Relaxed structures: P213 RuSi(110) on F-43m BeS(110)

1 cell of RuSi(110) on 2 of BeS(110), with [001] along [001]; the film is strained by +3.5% and +3.5% in the plane and −2.5% along its normal. The learned potential PET-MAD placed the film on the substrate, for up to three pairs of terminations. DFT then relaxed up to 6 Å on each side of the interface, with the rest of the substrate held and the rest of the film rigid, and the same atoms of each slab alone.

The interface (22 Be, 28 Ru, 22 S and 28 Si atoms), relaxed in r2SCAN+rVV10:
100
Lattice="0 4.8647 0 -6.8798 0 0 0 0 53.76" pbc="T T F"
S -5.162 3.59 6.64
S -1.722 3.59 6.64
Be -3.442 4.526 7.131
Be -0.002 4.526 7.131
S -6.878 1.22 8.448
S -3.438 1.22 8.448
Be -5.158 2.434 8.39
Be -1.718 2.434 8.39
S -5.159 3.641 10.146
S -1.72 3.641 10.146
Be -6.879 4.861 10.177
Be -3.439 4.861 10.177
S -3.44 1.216 11.87
S 0 1.216 11.87
Be -5.16 2.432 11.87
Be -1.72 2.432 11.87
Be -3.44 0 13.59
Be 0 0 13.59
S -5.16 3.648 13.59
S -1.72 3.648 13.59
S -3.44 1.216 15.31
S 0 1.216 15.31
Be -5.16 2.432 15.31
Be -1.72 2.432 15.31
Be -3.44 0 17.03
Be 0 0 17.03
S -5.16 3.648 17.03
S -1.72 3.648 17.03
S -3.44 1.216 18.749
S 0 1.216 18.749
Be -5.16 2.432 18.749
Be -1.72 2.432 18.749
S -5.165 3.663 20.435
Be -3.425 4.859 20.449
Be -0.016 0.007 20.491
S -1.717 3.643 20.478
S -3.444 1.226 22.146
Be -5.18 2.381 22.061
S -0.011 1.206 22.236
Be -1.703 2.435 22.215
S -5.288 3.644 23.766
Be -3.402 4.824 23.795
S -1.742 3.677 23.906
Be -0.139 0.159 24.19
Si -5.467 2.05 25.252
Ru -4.513 0.014 25.773
Si -2.562 1.266 25.945
Ru -2.009 3.579 26.417
Ru -0.28 1.135 26.509
Si -6.593 3.751 27.224
Ru -4.566 2.385 27.336
Si -3.642 4.521 27.951
Si -1.967 2.149 28.348
Si -6.038 1.32 28.941
Ru -1.147 4.754 28.945
Ru -5.418 3.572 29.737
Ru -3.707 1.149 29.772
Ru -1.118 2.346 30.535
Si -3.09 3.749 30.56
Si -0.24 4.55 31.139
Si -5.462 2.115 31.597
Si -2.599 1.327 32.172
Ru -4.57 4.777 32.196
Ru -0.288 1.135 33.01
Ru -1.966 3.568 32.967
Ru -4.558 2.346 33.775
Si -6.53 3.749 33.799
Si -3.68 4.55 34.378
Si -2.022 2.115 34.837
Si -6.039 1.327 35.411
Ru -1.131 4.777 35.436
Ru -3.728 1.135 36.249
Ru -5.406 3.568 36.207
Ru -1.118 2.346 37.015
Si -3.09 3.749 37.039
Si -0.24 4.55 37.618
Si -5.462 2.115 38.077
Si -2.599 1.327 38.651
Ru -4.57 4.777 38.676
Ru -1.966 3.568 39.447
Ru -0.288 1.135 39.489
Ru -4.558 2.346 40.255
Si -6.53 3.749 40.279
Si -3.68 4.55 40.858
Si -2.022 2.115 41.316
Si -6.039 1.327 41.891
Ru -1.131 4.777 41.915
Ru -3.712 1.143 42.713
Ru -5.406 3.576 42.66
Ru -1.121 2.329 43.498
Si -3.031 3.79 43.524
Si -0.279 4.603 44.097
Si -5.315 2.136 44.52
Ru -4.621 4.761 45.075
Si -2.483 1.364 45.351
Ru -1.916 3.727 45.842
Ru -0.119 1.229 45.946
Si -6.435 3.658 46.467
Ru -4.365 2.286 46.656
Si -3.696 4.673 47.193

The strained slab of P213 RuSi(110) alone (28 Ru and 28 Si atoms), relaxed in r2SCAN+rVV10:
56
Lattice="0 4.8647 0 -6.8798 0 0 0 0 35.84" pbc="T T F"
Si -5.439 2.208 6.928
Ru -4.654 4.754 7.487
Si -2.63 1.226 7.57
Ru -2.095 3.613 8.215
Ru -0.326 1.259 8.285
Si -6.612 3.78 8.758
Ru -4.551 2.347 9.066
Si -3.768 4.562 9.613
Si -1.98 2.121 10.033
Si -6.067 1.335 10.623
Ru -1.1 4.752 10.642
Ru -3.705 1.121 11.479
Ru -5.401 3.561 11.456
Ru -1.104 2.33 12.23
Si -3.076 3.733 12.255
Si -0.226 4.534 12.833
Si -5.447 2.099 13.292
Si -2.585 1.311 13.867
Ru -4.556 4.761 13.891
Ru -0.274 1.119 14.705
Ru -1.952 3.552 14.662
Ru -4.544 2.33 15.47
Si -6.516 3.733 15.494
Si -3.666 4.534 16.073
Si -2.008 2.099 16.532
Si -6.025 1.311 17.106
Ru -1.116 4.761 17.131
Ru -3.713 1.119 17.944
Ru -5.391 3.552 17.902
Ru -1.104 2.33 18.71
Si -3.076 3.733 18.734
Si -0.226 4.534 19.313
Si -5.447 2.099 19.771
Si -2.585 1.311 20.346
Ru -4.556 4.761 20.371
Ru -1.952 3.552 21.142
Ru -0.274 1.119 21.184
Ru -4.544 2.33 21.949
Si -6.516 3.733 21.974
Si -3.666 4.534 22.552
Si -2.008 2.099 23.011
Si -6.025 1.311 23.586
Ru -1.116 4.761 23.61
Ru -3.698 1.127 24.407
Ru -5.392 3.56 24.355
Ru -1.106 2.313 25.193
Si -3.017 3.774 25.219
Si -0.264 4.587 25.792
Si -5.301 2.12 26.215
Ru -4.607 4.745 26.77
Si -2.468 1.349 27.046
Ru -1.902 3.711 27.537
Ru -0.105 1.213 27.641
Si -6.42 3.642 28.162
Ru -4.351 2.27 28.351
Si -3.682 4.658 28.888
